Relaxed structures: MoSSe on Mo0.75W0.25Se2

In the stack, the two sheets are strained by up to about 3% to share a cell.

The stack (Mo22S13Se37W3), relaxed in r2SCAN+rVV10:
75
Lattice="11.5706 0 0 -5.7853 10.0204 0 0 0 24.0863" pbc="T T F"
Se 7.715 0.002 7.012
Se 4.821 1.67 7.009
Se 10.604 1.67 7.011
Se 1.929 3.342 7.012
Se 7.715 3.338 7.012
Se -0.964 5.01 7.009
Se 4.819 5.01 7.012
Se -3.856 6.682 7.011
Se 1.929 6.678 7.012
Se -0.966 8.35 7.012
Se 4.821 8.35 7.009
Se -3.856 10.019 7.011
Mo 5.782 0.006 8.661
Mo 2.899 1.671 8.661
W 8.677 1.67 8.663
Mo -0.004 3.346 8.662
Mo 5.783 3.335 8.661
Mo -2.886 5.01 8.662
W 2.893 5.01 8.664
Mo -0.003 6.675 8.663
Mo 5.783 6.685 8.661
Mo 2.898 8.35 8.662
W -2.892 8.351 8.663
Mo 5.781 10.015 8.66
Se 1.928 0.001 10.306
Se 7.713 0.001 10.314
Se 4.821 1.673 10.316
Se 10.6 1.669 10.31
Se 1.927 3.343 10.313
Se 7.715 3.338 10.315
Se -0.964 5.011 10.317
Se 4.821 5.008 10.313
Se -3.852 6.682 10.309
Se 1.93 6.677 10.315
Se 4.821 8.347 10.31
Se -0.964 8.354 10.312
Se 5.206 0.424 13.858
Se 8.322 1.2 13.858
Se -0.132 1.971 13.862
Se 2.982 2.738 13.859
Se 6.094 3.51 13.857
Se -2.36 4.281 13.858
Se 0.756 5.052 13.856
Se 3.868 5.825 13.859
Se 6.981 6.593 13.863
Se -1.472 7.36 13.86
Se 1.644 8.136 13.858
Se 4.759 8.909 13.865
Se -3.694 9.674 13.866
Mo 0.31 0.171 15.567
Mo 3.426 0.94 15.565
Mo 6.541 1.712 15.563
Mo 9.656 2.483 15.564
Mo 1.201 3.254 15.565
Mo 4.315 4.024 15.564
Mo 7.43 4.794 15.564
Mo -1.025 5.565 15.564
Mo 2.09 6.337 15.564
Mo 5.204 7.108 15.566
Mo -3.25 7.877 15.566
Mo -0.135 8.648 15.564
Mo 2.979 9.421 15.565
S 5.205 0.426 17.097
S 8.321 1.198 17.097
S -0.135 1.969 17.097
S 2.98 2.74 17.097
S 6.096 3.511 17.097
S -2.36 4.28 17.097
S 0.755 5.052 17.096
S 3.87 5.824 17.097
S 6.985 6.593 17.098
S -1.47 7.363 17.097
S 1.645 8.135 17.096
S 4.76 8.906 17.098
S -3.696 9.676 17.098
